Relaxed surfaces of RaTe8Ac11Sb4 (P-3m1)

Miller indices refer to the conventional cell with roughly a = 4.8 Å, c = 47.1 Å. A slab's termination, or an adsorbate's site, needn't be the most stable one. Unless it was free, the lattice is the bulk crystal's, which may come from another functional.

A (01-18) slab with Ac18Sb6Te16 beyond the crystal's formula (Ac40Ra2Sb14Te32), relaxed in r2SCAN+rVV10:
88
Lattice="4.772 0 0 0 57.2194 0 0 0 26.44" pbc="T T F"
Te 2.386 3.008 7.862
Te 2.386 12.184 8.008
Te 2.386 26.664 7.994
Te 2.386 31.193 8.045
Ac 0 5.126 8.134
Sb 2.386 7.54 8.101
Te 2.386 16.742 8.078
Te 2.386 45.045 8.113
Ac 0 28.789 8.239
Sb 2.386 35.83 8.169
Te 2.386 40.472 8.212
Sb 2.386 49.649 8.192
Te 2.386 54.267 8.208
Ac 0 9.777 8.322
Ac 0 14.567 8.266
Ac 0 52.071 8.323
Ac 0 33.591 8.424
Ac 0 38.092 8.544
Ac 0 47.414 8.488
Ac 0 42.775 8.617
Ra 2.386 2.258 11.208
Ac 2.386 16.949 11.348
Sb 0 23.881 11.278
Ac 2.386 26.151 11.298
Te 0 19.268 11.388
Ac 2.386 21.645 11.423
Ac 2.386 54.532 11.449
Te 0 5.007 11.5
Ac 2.386 7.47 11.487
Ac 2.386 12.143 11.513
Te 0 14.563 11.5
Te 0 28.675 11.46
Ac 2.386 31.09 11.509
Sb 0 9.806 11.571
Te 0 33.414 11.64
Ac 2.386 35.789 11.596
Ac 2.386 45.075 11.587
Ac 2.386 49.837 11.575
Sb 0 52.159 11.605
Te 0 56.904 11.608
Ac 2.386 40.414 11.729
Te 0 47.43 11.745
Sb 0 38.098 11.794
Te 0 42.773 11.822
Te 2.386 21.61 14.618
Sb 2.386 26.285 14.646
Te 2.386 16.953 14.695
Ac 0 23.969 14.711
Te 2.386 7.479 14.832
Sb 2.386 12.224 14.835
Ac 0 28.594 14.844
Te 2.386 30.969 14.8
Te 2.386 2.157 14.94
Ac 0 14.546 14.865
Ac 0 19.309 14.853
Ac 0 33.293 14.931
Te 2.386 49.82 14.94
Ac 0 52.24 14.927
Sb 2.386 54.577 14.869
Ac 0 9.851 14.991
Te 2.386 35.708 14.98
Ac 0 42.739 15.017
Ac 0 56.913 14.953
Ac 0 38.232 15.142
Te 2.386 45.115 15.052
Ac 0 47.434 15.092
Ra 0 4.906 15.232
Sb 2.386 40.502 15.162
Ac 2.386 21.608 17.823
Ac 2.386 26.291 17.896
Ac 2.386 16.969 17.952
Ac 2.386 30.793 18.016
Ac 2.386 12.312 18.117
Ac 2.386 54.606 18.118
Te 0 10.116 18.232
Sb 0 14.734 18.248
Te 0 23.912 18.228
Ac 2.386 35.594 18.201
Ac 2.386 49.816 18.174
Ac 2.386 2.038 18.306
Te 0 19.338 18.327
Sb 0 28.553 18.271
Sb 0 56.843 18.339
Te 0 33.19 18.395
Te 0 37.719 18.446
Te 0 47.641 18.362
Te 0 52.199 18.432
Te 0 4.156 18.578

A (01-18) slab with Ac2Ra2Te2 beyond the crystal's formula (Ac35Ra5Sb12Te26), relaxed in r2SCAN+rVV10:
78
Lattice="4.772 0 0 0 57.2194 0 0 0 29.412" pbc="T T F"
Ra 0 56.988 7.647
Te 2.386 54.348 7.778
Ac 0 52.003 8.114
Ra 2.386 2.515 10.968
Te 0 42.745 11.105
Te 0 47.394 11.069
Ac 2.386 49.823 11.081
Te 0 56.998 11.148
Te 0 5.201 11.15
Te 0 33.317 11.2
Sb 0 38.018 11.158
Ac 2.386 54.521 11.218
Sb 0 23.931 11.325
Te 0 28.662 11.263
Sb 0 52.181 11.263
Sb 0 9.857 11.419
Te 0 14.608 11.357
Te 0 19.231 11.361
Ac 2.386 35.744 11.442
Ac 2.386 40.305 11.417
Ac 2.386 45.087 11.428
Ac 2.386 7.586 11.598
Ac 2.386 21.652 11.625
Ac 2.386 26.224 11.586
Ac 2.386 31 11.616
Ac 2.386 12.161 11.69
Ac 2.386 16.938 11.822
Te 2.386 49.836 14.372
Te 2.386 2.131 14.526
Sb 2.386 54.572 14.517
Te 2.386 35.722 14.626
Ac 0 38.103 14.623
Sb 2.386 40.432 14.62
Ac 0 42.761 14.635
Te 2.386 45.143 14.596
Ac 0 47.479 14.557
Ac 0 52.244 14.556
Ac 0 56.885 14.557
Ra 0 4.776 14.706
Ac 0 33.385 14.706
Te 2.386 21.628 14.816
Ac 0 24.01 14.777
Sb 2.386 26.339 14.792
Ac 0 28.668 14.789
Te 2.386 31.049 14.786
Te 2.386 7.421 14.886
Ac 0 9.886 14.855
Sb 2.386 12.199 14.895
Ac 0 14.527 14.856
Ac 0 19.292 14.855
Te 2.386 16.935 15.04
Ac 2.386 49.833 17.59
Ac 2.386 54.61 17.722
Ac 2.386 1.966 17.814
Ac 2.386 35.771 17.796
Ac 2.386 40.547 17.826
Ac 2.386 45.119 17.787
Ac 2.386 21.684 17.984
Ac 2.386 26.466 17.995
Ac 2.386 31.027 17.97
Sb 0 56.914 17.993
Sb 0 14.59 18.149
Te 0 38.109 18.149
Sb 0 42.84 18.087
Te 0 47.54 18.051
Te 0 52.163 18.055
Ac 2.386 12.25 18.195
Te 0 33.454 18.212
Te 0 4.351 18.262
Te 0 9.773 18.264
Ac 2.386 16.948 18.331
Te 0 19.377 18.343
Te 0 24.026 18.307
Sb 0 28.753 18.254
Ra 2.386 7.037 18.444
Ac 0 14.768 21.298
Te 2.386 12.423 21.634
Ra 0 9.783 21.765

A (01-18) slab with Ac11RaSb4Te6 beyond the crystal's formula (Ac44Ra4Sb16Te30), relaxed in r2SCAN+rVV10:
94
Lattice="4.772 0 0 0 57.2194 0 0 0 26.44" pbc="T T F"
Te 2.386 2.605 7.88
Te 2.386 30.977 7.947
Te 2.386 12.133 8.041
Te 2.386 16.805 7.958
Te 2.386 26.295 8.018
Te 2.386 45.117 7.962
Ra 0 57.095 8.008
Sb 2.386 7.362 8.07
Sb 2.386 21.513 8.055
Sb 2.386 35.675 8.082
Te 2.386 40.448 8.051
Sb 2.386 49.824 8.077
Ac 0 5.073 8.23
Ac 0 23.832 8.342
Ac 0 9.677 8.409
Ac 0 14.485 8.431
Ac 0 19.214 8.391
Ac 0 28.661 8.424
Ac 0 33.377 8.403
Ac 0 37.989 8.375
Ac 0 42.811 8.445
Ac 0 47.502 8.423
Ac 0 52.088 8.364
Ac 2.386 16.826 11.397
Ac 2.386 30.971 11.384
Ac 2.386 45.13 11.406
Ra 2.386 2.366 11.455
Te 0 4.994 11.476
Ac 2.386 7.447 11.505
Ac 2.386 12.081 11.539
Ac 2.386 21.603 11.459
Ac 2.386 26.26 11.51
Ac 2.386 35.761 11.483
Ac 2.386 40.408 11.544
Ac 2.386 49.908 11.481
Ac 2.386 54.547 11.498
Te 0 56.994 11.508
Sb 0 9.755 11.645
Te 0 14.484 11.638
Sb 0 23.929 11.561
Te 0 28.643 11.641
Sb 0 38.081 11.595
Sb 0 52.226 11.571
Te 0 19.19 11.654
Te 0 33.341 11.671
Te 0 42.797 11.662
Te 0 47.491 11.682
Te 2.386 16.892 14.758
Te 2.386 21.586 14.778
Sb 2.386 26.302 14.845
Te 2.386 31.042 14.769
Te 2.386 35.74 14.799
Te 2.386 45.193 14.786
Te 2.386 49.899 14.802
Sb 2.386 54.628 14.795
Te 2.386 7.389 14.932
Ac 0 9.837 14.942
Sb 2.386 12.157 14.87
Ac 0 23.975 14.896
Ac 0 38.123 14.93
Sb 2.386 40.454 14.879
Ac 0 52.302 14.901
Ac 0 56.936 14.935
Te 2.386 2.17 14.964
Ra 0 4.798 14.985
Ac 0 14.476 14.959
Ac 0 19.253 15.034
Ac 0 28.623 14.957
Ac 0 42.78 14.981
Ac 0 47.557 15.043
Ac 0 33.413 15.056
Ac 2.386 16.881 18.017
Ac 2.386 21.572 17.995
Ac 2.386 31.007 18.037
Ac 2.386 35.722 18.016
Ac 2.386 45.169 18.049
Ac 2.386 49.898 18.009
Ac 2.386 54.706 18.031
Ac 2.386 12.295 18.076
Ac 2.386 26.394 18.065
Ac 2.386 40.551 18.098
Ac 2.386 2.091 18.21
Ra 2.386 7.288 18.432
Sb 0 14.559 18.363
Te 0 23.935 18.389
Sb 0 28.708 18.358
Te 0 38.088 18.422
Sb 0 42.87 18.385
Te 0 52.25 18.399
Sb 0 57.021 18.37
Te 0 19.266 18.478
Te 0 33.406 18.493
Te 0 47.578 18.482
Te 0 4.558 18.56

A (01-18) slab with Ac16Sb6Te14 beyond the crystal's formula (Ac38Ra2Sb14Te30), relaxed in r2SCAN+rVV10:
84
Lattice="4.772 0 0 0 57.2194 0 0 0 26.44" pbc="T T F"
Te 2.386 3.015 7.87
Te 2.386 12.202 7.994
Ac 0 5.134 8.135
Sb 2.386 7.552 8.093
Te 2.386 16.764 8.065
Te 2.386 45.039 8.117
Te 2.386 31.222 8.201
Sb 2.386 35.802 8.155
Te 2.386 40.466 8.156
Sb 2.386 49.641 8.204
Te 2.386 54.258 8.224
Ac 0 9.791 8.309
Ac 0 14.587 8.256
Ac 0 33.46 8.309
Ac 0 52.061 8.338
Ac 0 38.067 8.437
Ac 0 47.408 8.502
Ac 0 42.764 8.589
Ra 2.386 2.255 11.213
Ac 2.386 16.993 11.334
Sb 0 23.972 11.283
Te 0 19.325 11.382
Te 0 28.634 11.417
Ac 2.386 30.956 11.409
Te 0 5.015 11.498
Ac 2.386 7.483 11.48
Ac 2.386 12.167 11.499
Te 0 14.597 11.487
Ac 2.386 21.718 11.465
Ac 2.386 54.519 11.465
Sb 0 9.825 11.557
Ac 2.386 26.237 11.566
Te 0 33.353 11.621
Ac 2.386 35.784 11.572
Ac 2.386 45.059 11.594
Ac 2.386 49.819 11.589
Sb 0 52.143 11.621
Te 0 56.895 11.617
Sb 0 38.087 11.657
Ac 2.386 40.399 11.678
Te 0 42.752 11.786
Te 0 47.41 11.76
Te 2.386 16.973 14.68
Te 2.386 21.631 14.654
Te 2.386 7.488 14.823
Sb 2.386 12.24 14.819
Ac 0 19.324 14.846
Ac 0 23.984 14.762
Sb 2.386 26.297 14.783
Te 2.386 31.03 14.819
Te 2.386 2.149 14.942
Ac 0 14.564 14.851
Ac 0 28.599 14.868
Ac 0 38.146 14.874
Ac 0 52.216 14.941
Sb 2.386 54.558 14.883
Ac 0 9.864 14.975
Ac 0 33.427 15.031
Te 2.386 35.749 15.023
Ac 0 42.665 14.975
Te 2.386 49.786 14.953
Ac 0 56.9 14.96
Te 2.386 45.058 15.058
Ac 0 47.39 15.106
Ra 0 4.909 15.227
Sb 2.386 40.411 15.157
Ac 2.386 16.975 17.938
Ac 2.386 21.619 17.851
Ac 2.386 26.317 18.003
Ac 2.386 12.322 18.102
Ac 2.386 30.923 18.131
Ac 2.386 54.592 18.131
Te 0 10.125 18.216
Sb 0 14.743 18.236
Te 0 33.161 18.239
Ac 2.386 49.796 18.184
Ac 2.386 2.03 18.305
Te 0 19.344 18.323
Te 0 23.917 18.284
Sb 0 28.581 18.285
Sb 0 56.831 18.348
Te 0 47.62 18.375
Te 0 52.182 18.446
Te 0 4.149 18.57

A (01-18) slab with Ac4Ra2Sb2Te2 beyond the crystal's formula (Ac37Ra5Sb14Te26), relaxed in r2SCAN+rVV10:
82
Lattice="4.772 0 0 0 57.2194 0 0 0 29.412" pbc="T T F"
Ra 0 57.011 7.617
Te 2.386 54.395 7.746
Sb 2.386 49.678 7.807
Ac 0 47.426 8.109
Ac 0 52.013 8.052
Ra 2.386 2.525 10.968
Te 0 42.684 11.033
Te 0 5.199 11.15
Sb 0 37.967 11.107
Ac 2.386 45.052 11.081
Te 0 57.01 11.128
Te 0 33.273 11.201
Ac 2.386 49.847 11.2
Ac 2.386 54.54 11.207
Te 0 14.59 11.327
Te 0 19.234 11.284
Te 0 28.629 11.315
Ac 2.386 40.255 11.334
Te 0 47.442 11.346
Sb 0 52.201 11.25
Sb 0 9.849 11.423
Sb 0 23.909 11.436
Ac 2.386 35.699 11.411
Ac 2.386 7.583 11.601
Ac 2.386 30.965 11.646
Ac 2.386 12.147 11.698
Ac 2.386 16.925 11.707
Ac 2.386 26.199 11.668
Ac 2.386 21.641 11.77
Te 2.386 45.149 14.379
Te 2.386 2.136 14.521
Sb 2.386 40.43 14.536
Ac 0 42.756 14.541
Te 2.386 49.857 14.516
Sb 2.386 54.587 14.5
Te 2.386 35.72 14.596
Ac 0 38.103 14.572
Ac 0 52.278 14.576
Ac 0 56.895 14.552
Ra 0 4.776 14.706
Ac 0 19.285 14.745
Ac 0 33.385 14.706
Ac 0 47.486 14.668
Ac 0 14.493 14.836
Ac 0 28.668 14.84
Te 2.386 31.051 14.816
Te 2.386 7.415 14.891
Ac 0 9.876 14.86
Sb 2.386 12.184 14.913
Te 2.386 16.914 14.896
Ac 0 24.015 14.871
Sb 2.386 26.341 14.876
Te 2.386 21.622 15.033
Ac 2.386 45.13 17.642
Ac 2.386 40.572 17.744
Ac 2.386 49.846 17.705
Ac 2.386 54.624 17.714
Ac 2.386 1.969 17.811
Ac 2.386 35.806 17.766
Ac 2.386 31.072 18.001
Sb 0 42.862 17.976
Sb 0 56.922 17.989
Te 0 19.329 18.066
Ac 2.386 26.516 18.078
Te 0 38.142 18.097
Te 0 47.537 18.128
Te 0 52.181 18.085
Ac 2.386 12.231 18.205
Sb 0 14.57 18.162
Ac 2.386 16.924 18.212
Te 0 33.498 18.211
Te 0 4.353 18.262
Te 0 9.761 18.284
Ac 2.386 21.719 18.331
Sb 0 28.804 18.305
Ra 2.386 7.027 18.444
Te 0 24.087 18.379
Ac 0 19.345 21.303
Ac 0 14.758 21.36
Sb 2.386 17.093 21.605
Te 2.386 12.376 21.666
Ra 0 9.76 21.795

A (01-18) slab with Ac7Ra3Sb2Te6 beyond the crystal's formula (Ac40Ra6Sb14Te30), relaxed in r2SCAN+rVV10:
90
Lattice="4.772 0 0 0 57.2194 0 0 0 32.7851" pbc="T T F"
Ra 0 54.296 8.575
Te 0 14.924 11.022
Te 0 19.466 10.99
Ra 2.386 2.019 11.068
Sb 0 24.121 11.06
Te 0 28.834 11.112
Te 0 33.459 11.07
Ac 2.386 17.062 11.264
Sb 0 38.101 11.286
Te 0 42.822 11.315
Te 0 47.431 11.346
Ac 2.386 21.856 11.37
Ac 2.386 26.407 11.404
Sb 0 52.056 11.424
Te 0 56.654 11.442
Ac 2.386 31.172 11.556
Ac 2.386 35.813 11.59
Ac 2.386 40.392 11.618
Ac 2.386 45.135 11.787
Ac 2.386 49.798 11.812
Ac 2.386 54.316 11.958
Ac 0 14.357 14.311
Ac 0 19.352 14.433
Ra 0 4.797 14.491
Sb 2.386 12.044 14.487
Te 2.386 16.92 14.486
Ac 0 24.096 14.478
Ac 0 33.403 14.513
Te 2.386 2.064 14.625
Te 2.386 21.695 14.616
Sb 2.386 26.413 14.626
Ac 0 28.734 14.608
Te 2.386 7.424 14.73
Ac 0 38.141 14.686
Te 2.386 31.09 14.779
Sb 2.386 40.443 14.844
Ac 0 42.754 14.822
Ac 0 47.461 14.809
Ac 0 9.827 14.884
Te 2.386 35.744 14.873
Ac 0 52.213 14.899
Ac 0 56.808 14.888
Te 2.386 45.132 14.996
Te 2.386 49.812 15.052
Sb 2.386 54.519 15.176
Sb 0 14.64 17.609
Te 0 19.347 17.733
Te 0 24.027 17.79
Ac 2.386 2.113 17.901
Ac 2.386 12.351 17.898
Ac 2.386 16.946 17.886
Sb 0 28.716 17.941
Te 0 33.415 17.913
Ac 2.386 21.698 17.976
Ac 2.386 26.405 17.964
Te 0 38.069 18.006
Te 0 4.516 18.055
Ac 2.386 31.018 18.099
Te 0 9.876 18.16
Ac 2.386 40.425 18.177
Sb 0 42.746 18.159
Te 0 47.464 18.169
Ra 2.386 7.143 18.294
Ac 2.386 35.756 18.273
Ac 2.386 45.063 18.308
Te 0 52.239 18.299
Sb 0 57.115 18.298
Ac 2.386 49.807 18.352
Ac 2.386 54.801 18.474
Ac 0 14.843 20.827
Ac 0 19.361 20.973
Ac 0 24.024 20.998
Ac 0 28.767 21.167
Ac 0 33.346 21.195
Ac 0 37.987 21.229
Te 2.386 12.505 21.343
Sb 2.386 17.103 21.361
Te 2.386 21.728 21.439
Ac 0 42.752 21.381
Ac 0 47.303 21.415
Te 2.386 26.337 21.47
Sb 2.386 31.058 21.499
Ac 0 52.096 21.521
Ra 0 9.92 21.717
Te 2.386 35.699 21.715
Te 2.386 40.325 21.674
Sb 2.386 45.037 21.725
Te 2.386 49.693 21.795
Te 2.386 54.235 21.763
Ra 2.386 14.862 24.211
